Relaxed point defects in RbAg3Al2 (Cmcm)

Each is one defect in a periodic cell, named by the atoms that it adds and removes. Nearby atoms may have rearranged, and its site needn't be the most stable one. Unless it was free, the lattice is the bulk crystal's, which may come from another functional.

One Rb vacancy (Ag24Al16Rb7), relaxed in r2SCAN:
47
Lattice="0 8.6853 -5.4943 0 17.3706 0 11.5676 0 0" pbc="T T T"
Al 2.257 13.024 -5.494
Al 9.311 13.024 -5.494
Al 3.52 26.047 -5.492
Al 8.047 26.047 -5.492
Ag 2.517 6.618 -4.121
Ag 9.051 6.618 -4.121
Ag 5.784 9.191 -4.121
Ag 3.155 10.945 -4.121
Ag 8.413 10.945 -4.121
Ag 0 13.572 -4.121
Rb 5.784 14.348 -4.121
Ag 2.416 15.35 -4.121
Ag 9.152 15.35 -4.121
Ag 5.784 17.881 -4.121
Rb 0 18.615 -4.121
Ag 3.32 19.67 -4.121
Ag 8.248 19.67 -4.121
Ag 0 22.196 -4.121
Rb 5.784 23.009 -4.121
Al 3.52 8.676 -2.749
Al 8.047 8.676 -2.749
Al 2.257 13.024 -2.748
Al 9.311 13.024 -2.748
Al 3.503 17.358 -2.746
Al 8.065 17.358 -2.746
Al 2.281 21.696 -2.744
Al 9.286 21.696 -2.744
Rb 0 7.641 -1.711
Ag 0 3.815 -1.365
Ag 3.293 6.366 -1.364
Ag 8.275 6.366 -1.364
Ag 5.784 8.152 -1.37
Ag 2.449 10.701 -1.372
Ag 9.118 10.701 -1.372
Rb 5.784 11.68 -1.412
Ag 0 12.5 -1.382
Ag 3.293 15.051 -1.383
Ag 8.275 15.051 -1.383
Ag 5.784 16.838 -1.377
Ag 2.449 19.387 -1.375
Ag 9.118 19.387 -1.375
Rb 5.784 2.995 -1.335
Rb 0 16.326 -1.036
Al 3.503 8.673 -0.001
Al 8.065 8.673 -0.001
Al 2.281 13.01 -0.004
Al 9.286 13.01 -0.004

One Ag vacancy (Ag23Al16Rb8), relaxed in r2SCAN:
47
Lattice="0 8.6853 -5.4943 0 17.3706 0 11.5676 0 0" pbc="T T T"
Al 2.246 13.034 -5.484
Al 9.322 13.034 -5.484
Ag 2.442 6.672 -4.121
Ag 9.126 6.672 -4.121
Ag 5.784 9.219 -4.121
Rb 0 10.066 -4.121
Ag 3.297 10.993 -4.121
Ag 8.271 10.993 -4.121
Rb 5.784 14.334 -4.121
Ag 2.527 15.317 -4.121
Ag 9.041 15.317 -4.121
Ag 5.784 17.893 -4.121
Rb 0 18.701 -4.121
Ag 3.293 19.692 -4.121
Ag 8.274 19.692 -4.121
Ag 0 22.27 -4.121
Rb 5.784 23.043 -4.121
Al 2.246 13.034 -2.758
Al 9.322 13.034 -2.758
Al 2.272 4.355 -2.736
Al 9.295 4.355 -2.736
Al 3.51 8.686 -2.742
Al 8.058 8.686 -2.742
Al 3.505 17.379 -2.745
Al 8.063 17.379 -2.745
Rb 5.784 3.01 -1.388
Ag 0 3.784 -1.394
Ag 3.317 6.371 -1.373
Ag 8.25 6.371 -1.373
Ag 5.784 8.152 -1.372
Ag 2.444 10.717 -1.38
Ag 9.123 10.717 -1.38
Rb 5.784 11.695 -1.359
Ag 0 12.469 -1.353
Ag 3.317 15.057 -1.375
Ag 8.25 15.057 -1.375
Rb 0 16.011 -1.442
Ag 5.784 16.837 -1.375
Ag 2.444 19.403 -1.367
Ag 9.123 19.403 -1.367
Rb 0 7.326 -1.305
Al 3.505 8.694 -0.003
Al 8.063 8.694 -0.003
Al 2.272 13.041 -0.011
Al 9.295 13.041 -0.011
Al 3.51 17.371 -0.005
Al 8.058 17.371 -0.005

One Al vacancy (Ag24Al15Rb8), relaxed in r2SCAN:
47
Lattice="0 8.6853 -5.4943 0 17.3706 0 11.5676 0 0" pbc="T T T"
Al 8.086 8.705 -5.492
Al 2.261 21.683 -5.477
Rb 0.056 10.052 -4.214
Rb 5.785 14.322 -4.163
Ag 5.8 17.922 -4.155
Ag 2.399 6.606 -4.081
Ag 9.12 6.67 -4.126
Ag 5.816 9.312 -4.076
Ag 8.244 11.024 -4.127
Ag 3.411 11.106 -4.051
Ag 11.556 13.591 -4.134
Ag 2.418 15.374 -4.146
Ag 9.107 15.365 -4.128
Rb 0.013 18.705 -4.054
Ag 3.343 19.664 -4.1
Ag 8.227 19.707 -4.131
Ag 11.563 22.23 -4.114
Rb 5.769 23.083 -4.124
Al 9.265 4.359 -2.754
Al 3.488 8.707 -2.81
Al 8.09 8.696 -2.758
Al 2.221 13.045 -2.754
Al 9.288 13.045 -2.754
Al 3.57 17.348 -2.755
Al 8.09 17.401 -2.758
Al 2.284 21.643 -2.715
Rb 5.669 2.986 -1.396
Ag 11.561 3.902 -1.371
Ag 3.356 6.365 -1.391
Ag 8.229 6.386 -1.382
Rb 11.564 7.411 -1.391
Ag 5.781 8.173 -1.389
Ag 2.409 10.693 -1.363
Ag 9.111 10.726 -1.38
Ag 11.555 12.468 -1.375
Ag 3.317 15.016 -1.405
Ag 8.244 15.071 -1.376
Rb 0.005 16.014 -1.361
Ag 5.838 16.82 -1.434
Ag 9.085 19.431 -1.378
Rb 5.778 11.751 -1.348
Ag 3.468 17.452 -0.063
Al 2.28 4.337 -0.015
Al 9.264 4.365 -0.004
Al 3.509 8.694 -0.023
Al 8.062 8.703 -0.015
Al 9.286 13.042 -0.002

One interstitial H atom (Ag6Al4HRb2), relaxed in r2SCAN with the lattice free:
13
Lattice="0 0 5.3976 11.7963 0.0244 0 -17.6858 4.3101 0.0001" pbc="T T T"
Ag 5.899 0.794 1.314
Rb 0.019 1.401 1.314
Ag -3.441 2.336 1.314
Ag -8.214 2.424 1.314
H -6.296 2.663 1.314
Al -14.102 4.316 2.663
Al -9.543 4.308 2.661
Ag -2.593 2.03 4.013
Ag 2.538 2.046 4.013
Rb -5.901 3.163 4.013
Ag -11.825 3.834 4.013
Al -14.102 4.316 5.362
Al -9.543 4.308 5.365

One interstitial O atom (Ag36Al24ORb12), relaxed in r2SCAN with the lattice free:
73
Lattice="0 0 10.9541 5.7689 13.1657 -5.4771 0.007 26.3285 -21.9083" pbc="T T T"
Ag 3.312 32.872 -23.313
Ag 5.763 34.606 -23.283
Al 2.326 30.887 -21.928
O 3.444 30.549 -20.542
Rb 5.719 32.156 -20.542
Ag 5.768 35.669 -20.542
Al 2.326 30.887 -19.156
Rb 5.762 29.396 -17.9
Rb 0.006 25.006 -17.811
Ag 2.44 28.398 -17.8
Ag 3.312 32.872 -17.772
Ag 5.763 34.606 -17.802
Al 3.487 26.331 -16.425
Al 2.384 30.736 -16.441
Ag 2.447 24.273 -15.065
Ag 3.363 28.68 -15.065
Al 2.275 21.924 -13.697
Al 3.487 26.331 -13.705
Al 2.384 30.736 -13.689
Ag 2.478 19.595 -12.328
Ag 3.307 23.961 -12.345
Rb 0.006 25.006 -12.32
Ag 2.44 28.398 -12.331
Rb 5.762 29.396 -12.231
Al 3.55 17.561 -10.954
Al 2.286 21.914 -10.961
Al 3.465 26.228 -10.991
Ag 0.007 13.721 -9.588
Ag 2.474 15.53 -9.588
Rb 0.018 18.903 -9.588
Ag 3.311 19.869 -9.588
Ag 0.008 22.479 -9.588
Ag 2.448 24.219 -9.588
Ag 3.341 28.325 -9.588
Al 2.289 13.209 -8.218
Al 3.55 17.561 -8.222
Al 2.286 21.914 -8.216
Al 3.465 26.228 -8.186
Ag 0.005 12.656 -6.863
Ag 3.32 15.252 -6.852
Rb 5.742 20.628 -6.889
Ag 2.478 19.595 -6.849
Ag 3.307 23.961 -6.832
Al 2.3 13.201 -5.487
Al 3.546 17.559 -5.476
Al 2.275 21.924 -5.479
Rb 0.005 10.125 -4.111
Ag 3.323 11.17 -4.111
Ag 0.022 13.619 -4.111
Rb 5.745 14.529 -4.111
Ag 2.475 15.525 -4.111
Ag 3.301 19.877 -4.111
Rb 5.766 23.296 -4.111
Al 3.474 8.852 -2.754
Al 2.3 13.201 -2.735
Al 3.546 17.559 -2.746
Ag 0.069 3.859 -1.359
Ag 2.449 10.883 -1.372
Ag 0.005 12.656 -1.36
Ag 3.32 15.252 -1.371
Rb 5.742 20.628 -1.334
Al 3.487 8.847 -0.015
Al 2.289 13.209 -0.004
Ag 0.053 5.003 1.366
Ag 2.242 6.955 1.366
Ag 3.317 11.164 1.366
Al 3.487 8.847 2.746
Ag 0.069 3.859 4.091
Ag 2.449 10.883 4.104
Al 3.474 8.852 5.486
Rb 0.012 1.352 6.843
Ag 0.084 4.887 6.843
Ag 2.442 6.774 6.843

One interstitial N atom (Ag36Al24NRb12), relaxed in r2SCAN with the lattice free:
73
Lattice="0 0 10.9567 5.7585 13.1647 -5.4784 -0.0135 26.3353 -21.9134" pbc="T T T"
Ag 3.331 32.774 -23.288
Ag 5.717 34.561 -23.288
Rb 5.713 38.165 -23.288
Al 2.305 30.726 -21.915
Ag 3.26 28.592 -20.591
Ag 5.718 35.631 -20.561
Rb 5.668 32.029 -20.36
Al 2.312 30.601 -19.186
Ag 2.231 28.207 -17.81
Rb 5.688 29.288 -17.81
N 3.461 31.011 -17.81
Ag 3.36 33.133 -17.81
Ag 5.744 34.716 -17.81
Rb 5.723 38.187 -17.81
Al 3.439 26.292 -16.43
Al 2.312 30.601 -16.434
Rb 5.668 32.029 -15.26
Ag 2.405 24.251 -15.075
Ag 5.707 26.862 -15.069
Ag 5.718 35.631 -15.059
Ag 3.26 28.592 -15.029
Al 2.261 21.935 -13.708
Al 3.426 26.282 -13.689
Al 2.305 30.726 -13.705
Ag 2.463 19.618 -12.332
Ag 3.281 23.966 -12.332
Ag 5.72 25.827 -12.332
Ag 2.389 28.358 -12.332
Rb 5.73 29.425 -12.332
Al 3.506 17.572 -10.965
Al 2.261 21.935 -10.956
Al 3.426 26.282 -10.974
Ag 2.43 15.542 -9.594
Ag 3.264 19.879 -9.589
Rb 5.719 23.286 -9.606
Ag 2.405 24.251 -9.589
Ag 5.707 26.862 -9.595
Al 2.238 13.231 -8.23
Al 3.505 17.571 -8.227
Al 2.235 21.921 -8.224
Al 3.439 26.292 -8.233
Ag 3.27 15.265 -6.853
Ag 2.421 19.594 -6.853
Rb 5.736 20.603 -6.853
Ag 3.268 23.969 -6.853
Ag 5.714 25.784 -6.853
Al 2.238 13.231 -5.477
Al 3.505 17.571 -5.48
Al 2.235 21.921 -5.483
Ag 3.258 11.177 -4.101
Rb 5.703 14.504 -4.145
Ag 2.43 15.542 -4.113
Ag 3.264 19.879 -4.118
Rb 5.719 23.286 -4.101
Al 3.454 8.806 -2.739
Al 2.229 13.208 -2.745
Al 3.506 17.572 -2.741
Ag 0.035 3.904 -1.375
Ag 2.407 10.856 -1.375
Ag 3.255 15.25 -1.375
Rb 5.744 20.557 -1.375
Al 3.454 8.806 -0.011
Al 2.229 13.208 -0.005
Ag 2.377 6.758 1.343
Ag 0.044 4.925 1.382
Ag 3.258 11.177 1.351
Rb 5.703 14.504 1.395
Al 3.417 8.916 2.706
Ag 0.014 3.762 4.103
Ag 2.404 10.935 4.103
Al 3.417 8.916 5.501
Ag 0.044 4.925 6.825
Ag 2.377 6.758 6.864

One interstitial C atom (Ag36Al24CRb12), relaxed in r2SCAN with the lattice free:
73
Lattice="0 0 10.9633 -5.76 13.1635 -5.4817 -23.0759 26.3104 -0.0001" pbc="T T T"
Ag -9.076 15.374 -4.13
Rb -11.473 18.95 -4.13
Ag -19.745 28.672 -4.13
Al -13.749 21.91 -2.76
Al -19.577 26.345 -2.75
Al -26.517 35.085 -2.77
Ag -3.328 6.394 -1.401
Ag -5.705 8.25 -1.385
Rb -5.774 11.82 -1.415
Ag -8.229 15.135 -1.375
Rb -11.528 16.201 -1.4
Ag -13.99 19.601 -1.385
Ag -17.305 25.791 -1.387
Ag -20.599 28.39 -1.394
Ag -23.05 30.178 -1.404
Al -2.282 4.216 -0.052
Al -9.261 13.112 -0.018
Al -15.016 17.56 -0.017
Al -13.766 21.911 -0.026
Al -19.585 26.355 -0.01
Al -26.51 35.177 -0.046
Ag -5.728 9.4 1.351
Ag -8.222 11.075 1.351
Ag -11.538 13.702 1.351
Ag -9.068 15.465 1.351
Rb -11.507 18.89 1.351
Ag -14.839 19.887 1.351
Rb -17.288 23.216 1.351
Ag -20.619 24.283 1.351
Rb -23.047 27.61 1.351
Ag -19.727 28.673 1.351
Ag -23.019 31.071 1.351
Ag -25.372 32.651 1.351
C -25.247 34.722 1.351
Al -9.261 13.112 2.721
Al -15.016 17.56 2.719
Al -13.766 21.911 2.728
Al -19.585 26.355 2.712
Al -26.51 35.177 2.749
Al -2.282 4.216 2.755
Ag -3.328 6.394 4.104
Ag -5.705 8.25 4.088
Ag -9.059 10.78 4.091
Rb -5.774 11.82 4.118
Ag -8.229 15.135 4.078
Rb -11.528 16.201 4.103
Ag -13.99 19.601 4.088
Ag -19.768 24.044 4.055
Ag -17.305 25.791 4.09
Ag -20.599 28.39 4.097
Ag -23.05 30.178 4.107
Rb -17.354 20.631 4.287
Al -2.262 4.349 5.464
Al -9.253 13.085 5.452
Al -14.992 17.543 5.454
Al -13.749 21.91 5.462
Al -19.577 26.345 5.452
Al -26.517 35.085 5.472
Ag -5.727 9.259 6.833
Ag -8.214 11.059 6.833
Ag -11.531 13.655 6.833
Ag -14.766 19.854 6.833
Rb -17.261 23.39 6.833
Ag -20.716 24.387 6.833
Rb -23.06 27.64 6.833
Ag -23.062 31.238 6.833
Ag -25.459 33.032 6.833
Al -2.262 4.349 8.201
Al -9.253 13.085 8.214
Al -14.992 17.543 8.211
Rb -17.354 20.631 9.379
Ag -9.059 10.78 9.575
Ag -19.768 24.044 9.611

One interstitial F atom (Ag36Al24FRb12), relaxed in r2SCAN with the lattice free:
73
Lattice="0 0 10.9549 -5.8235 13.0455 -5.4775 -23.2939 26.091 0" pbc="T T T"
Ag -9.158 15.376 -4.114
Rb -11.658 18.731 -4.11
Ag -19.983 28.422 -4.121
Al -26.843 34.806 -2.75
Al -13.948 21.771 -2.75
Al -19.772 26.115 -2.749
Ag -3.346 6.4 -1.379
Rb -5.835 11.698 -1.379
Ag -8.339 15.093 -1.379
Rb -11.658 16.056 -1.379
Ag -14.124 19.459 -1.379
Ag -17.482 25.583 -1.379
Ag -20.822 28.145 -1.379
Ag -23.305 29.916 -1.379
Al -2.297 4.368 -0.005
Al -9.405 13.06 -0.005
Al -15.182 17.425 -0.011
Al -13.948 21.771 -0.008
Al -19.772 26.115 -0.009
Al -26.843 34.806 -0.007
Rb -17.482 23.065 1.348
Ag -5.835 9.239 1.36
Ag -8.33 11.033 1.359
Ag -11.659 13.575 1.369
Ag -9.158 15.376 1.356
Rb -11.658 18.731 1.353
Ag -14.983 19.727 1.359
Ag -20.81 24.079 1.361
Ag -19.983 28.422 1.364
Ag -23.305 30.956 1.365
Ag -25.804 32.772 1.361
Rb -23.305 27.388 1.467
Al -2.312 4.38 2.732
Al -9.369 13.07 2.729
Al -15.196 17.413 2.725
Al -13.944 21.76 2.727
Al -19.736 26.106 2.725
Al -26.84 34.816 2.728
Ag -3.37 6.413 4.099
Ag -5.835 8.212 4.099
Ag -9.169 10.756 4.099
Rb -5.835 11.794 4.099
Ag -8.319 15.1 4.099
Rb -11.658 16.09 4.099
Ag -14.148 19.445 4.099
Rb -17.482 20.426 4.099
Ag -19.976 23.796 4.099
Ag -17.482 25.547 4.099
F -23.305 27.332 4.099
Ag -20.801 28.138 4.099
Ag -23.305 29.97 4.099
Al -2.312 4.38 5.466
Al -9.369 13.07 5.469
Al -15.196 17.413 5.472
Al -13.944 21.76 5.47
Al -19.736 26.106 5.472
Al -26.84 34.816 5.47
Rb -23.305 27.388 6.731
Ag -5.835 9.239 6.837
Ag -8.33 11.033 6.838
Ag -11.659 13.575 6.828
Ag -14.983 19.727 6.839
Rb -17.482 23.065 6.849
Ag -20.81 24.079 6.837
Ag -23.305 30.956 6.833
Ag -25.804 32.772 6.836
Al -2.297 4.368 8.203
Al -9.405 13.06 8.203
Al -15.182 17.425 8.209
Ag -5.835 8.174 9.576
Ag -9.165 10.75 9.576
Rb -17.482 20.404 9.576
Ag -19.972 23.802 9.576
